Relaxed point defects in PaOI3 (Pnma)

Each is one defect in a periodic cell, named by the atoms that it adds and removes. Nearby atoms may have rearranged, and its site needn't be the most stable one. Unless it was free, the lattice is the bulk crystal's, which may come from another functional.

Zr in place of one Pa atom (I36O12Pa11Zr, charge -1), relaxed in r2SCAN+rVV10:
60
Lattice="10.5482 0 0 0 12.2764 0 0 0 16.1062" pbc="T T T"
O 0.655 1.02 0.302
O 0.647 5.114 0.301
O 0.646 9.203 0.298
Pa 1.385 3.052 0.633
Pa 1.382 7.16 0.632
Pa 1.385 11.266 0.628
I 3.607 5.122 1.645
I 3.608 9.199 1.634
I 3.618 1.025 1.65
I 7.767 1.02 1.764
I 7.745 5.109 1.897
I 7.74 9.21 1.895
I 0.39 3.065 3.36
I 0.387 7.169 3.365
I 0.39 11.244 3.358
I 5.693 3.058 4.691
I 5.669 7.168 4.696
I 5.686 11.257 4.694
I 2.477 1.021 6.157
I 2.477 5.115 6.159
I 2.473 9.21 6.163
I 8.897 1.021 6.4
I 8.896 5.116 6.395
I 8.899 9.205 6.405
Pa 6.699 3.068 7.402
Pa 6.695 7.161 7.404
Pa 6.699 11.254 7.404
O 5.935 1.023 7.756
O 5.935 5.115 7.755
O 5.935 9.206 7.759
O 4.612 3.07 8.351
O 4.611 7.161 8.354
O 4.612 11.252 8.353
Pa 3.851 1.023 8.707
Pa 3.851 5.113 8.706
Pa 3.852 9.209 8.711
I 1.651 3.065 9.714
I 1.655 7.161 9.713
I 1.655 11.259 9.724
I 8.081 3.066 9.942
I 8.073 7.162 9.95
I 8.074 11.257 9.949
I 4.886 1.032 11.407
I 4.886 5.103 11.408
I 4.881 9.21 11.409
I 10.157 5.101 12.736
I 10.16 9.21 12.732
I 10.084 1.03 12.837
I 2.816 3.068 14.21
I 2.796 7.159 14.204
I 2.806 11.252 14.206
I 6.99 3.038 14.476
I 6.926 7.159 14.454
I 6.984 11.288 14.473
Pa 9.117 9.249 15.445
Zr 9.227 1.021 15.498
Pa 9.116 5.069 15.452
O 9.908 3.055 15.808
O 9.876 7.159 15.793
O 9.907 11.261 15.803

Zr in place of one Pa atom (I36O12Pa11Zr, charge +1, atomic moments summing to 1.4 μB), relaxed in r2SCAN+rVV10:
60
Lattice="10.5482 0 0 0 12.2764 0 0 0 16.1062" pbc="T T T"
O 0.655 1.018 0.302
O 0.647 5.11 0.298
O 0.652 9.202 0.293
Pa 1.391 3.048 0.639
Pa 1.398 7.154 0.637
Pa 1.397 11.26 0.64
I 3.6 1.009 1.668
I 3.597 5.097 1.654
I 3.595 9.183 1.657
I 7.769 1.039 1.805
I 7.737 5.081 1.92
I 7.729 9.288 1.901
I 0.333 3.048 3.358
I 0.328 7.151 3.351
I 0.349 11.256 3.36
I 5.694 3.061 4.695
I 5.688 7.166 4.698
I 5.682 11.259 4.699
I 2.475 1.023 6.125
I 2.481 5.116 6.126
I 2.475 9.205 6.135
I 8.908 1.022 6.426
I 8.905 5.12 6.42
I 8.908 9.208 6.427
Pa 6.707 3.069 7.414
Pa 6.707 7.162 7.417
Pa 6.708 11.255 7.418
O 5.943 1.024 7.761
O 5.943 5.116 7.762
O 5.944 9.209 7.765
O 4.613 3.071 8.339
O 4.614 7.162 8.344
O 4.614 11.253 8.343
Pa 3.846 1.025 8.69
Pa 3.849 5.116 8.69
Pa 3.849 9.21 8.694
I 1.647 3.07 9.683
I 1.653 7.16 9.692
I 1.651 11.257 9.691
I 8.084 3.07 9.968
I 8.076 7.169 9.976
I 8.08 11.266 9.981
I 4.882 1.028 11.403
I 4.88 5.1 11.403
I 4.874 9.207 11.405
I 10.161 5.068 12.725
I 10.176 9.254 12.73
I 10.123 1.036 12.829
I 2.761 3.025 14.171
I 2.76 7.128 14.169
I 2.798 11.237 14.192
I 7.009 3.018 14.48
I 6.944 7.178 14.453
I 7.031 11.358 14.462
Zr 9.241 1.021 15.509
Pa 9.128 5.076 15.458
Pa 9.136 9.245 15.452
O 9.907 3.051 15.814
O 9.88 7.159 15.8
O 9.91 11.264 15.814

Zr in place of one Pa atom (I36O12Pa11Zr, atomic moments summing to 0.7 μB), relaxed in r2SCAN+rVV10:
60
Lattice="10.5482 0 0 0 12.2764 0 0 0 16.1062" pbc="T T T"
O 0.658 1.029 0.304
O 0.647 5.12 0.306
O 0.654 9.212 0.291
Pa 1.396 3.06 0.647
Pa 1.397 7.165 0.638
Pa 1.402 11.272 0.636
I 3.606 5.123 1.648
I 3.603 9.202 1.649
I 3.612 1.03 1.657
I 7.771 1.018 1.788
I 7.736 5.098 1.913
I 7.729 9.269 1.889
I 0.373 3.074 3.364
I 0.371 7.177 3.356
I 0.371 11.268 3.358
I 5.686 3.062 4.69
I 5.674 7.175 4.7
I 5.682 11.256 4.697
I 2.476 1.027 6.15
I 2.48 5.119 6.153
I 2.471 9.214 6.158
I 8.896 1.027 6.407
I 8.894 5.121 6.398
I 8.901 9.208 6.414
Pa 6.702 3.072 7.404
Pa 6.701 7.165 7.409
Pa 6.702 11.257 7.409
O 5.94 1.026 7.759
O 5.941 5.119 7.759
O 5.941 9.21 7.762
O 4.613 3.073 8.344
O 4.614 7.165 8.348
O 4.614 11.255 8.347
Pa 3.85 1.026 8.699
Pa 3.853 5.117 8.701
Pa 3.852 9.212 8.703
I 1.65 3.069 9.697
I 1.656 7.162 9.706
I 1.657 11.255 9.709
I 8.078 3.073 9.946
I 8.077 7.17 9.956
I 8.075 11.265 9.957
I 4.884 1.034 11.401
I 4.881 5.101 11.402
I 4.881 9.21 11.405
I 10.159 5.074 12.739
I 10.192 9.237 12.723
I 10.118 1.044 12.826
I 2.798 3.049 14.203
I 2.793 7.138 14.196
I 2.824 11.245 14.206
I 6.946 7.168 14.444
I 7.03 11.315 14.438
I 6.997 3.017 14.487
Pa 9.138 9.256 15.441
Zr 9.242 1.028 15.505
Pa 9.125 5.076 15.465
O 9.908 3.06 15.817
O 9.881 7.167 15.797
O 9.917 11.273 15.806
